Relaxed crystal structures

ScRh3Ge2 (P63/mmc), relaxed in r2SCAN:
{"group": "P6_3/mmc", "cell": {"a": 4.239, "c": 11.671}, "sites": [["Sc", "2b", 0, 0, 0.25], ["Rh", "2a", 0, 0, 0], ["Rh", "4f", "1/3", "2/3", 0.1238], ["Ge", "4f", "1/3", "2/3", 0.5949]]}

YZnGe (P63/mmc), relaxed in r2SCAN:
{"group": "P6_3/mmc", "cell": {"a": 4.189, "c": 15.889}, "sites": [["Y", "2a", 0, 0, 0], ["Y", "2b", 0, 0, 0.25], ["Zn", "4f", "1/3", "2/3", 0.1464], ["Ge", "4f", "1/3", "2/3", 0.6146]]}

HfRh3Ge2 (P63/mmc), relaxed in r2SCAN:
{"group": "P6_3/mmc", "cell": {"a": 4.244, "c": 11.651}, "sites": [["Hf", "2b", 0, 0, 0.25], ["Rh", "2a", 0, 0, 0], ["Rh", "4f", "1/3", "2/3", 0.1262], ["Ge", "4f", "1/3", "2/3", 0.5932]]}

CeZnGe (P63/mmc), relaxed in r2SCAN:
{"group": "P6_3/mmc", "cell": {"a": 4.29, "c": 16.783}, "sites": [["Ce", "2a", 0, 0, 0], ["Ce", "2b", 0, 0, 0.25], ["Zn", "4f", "1/3", "2/3", 0.1439], ["Ge", "4f", "1/3", "2/3", 0.6165]]}

KNi3Ge2 (P63/mmc), relaxed in r2SCAN:
{"group": "P6_3/mmc", "cell": {"a": 3.956, "c": 15.733}, "sites": [["K", "2b", 0, 0, 0.25], ["Ni", "2a", 0, 0, 0], ["Ni", "4f", "1/3", "2/3", 0.0598], ["Ge", "4f", "1/3", "2/3", 0.5903]]}
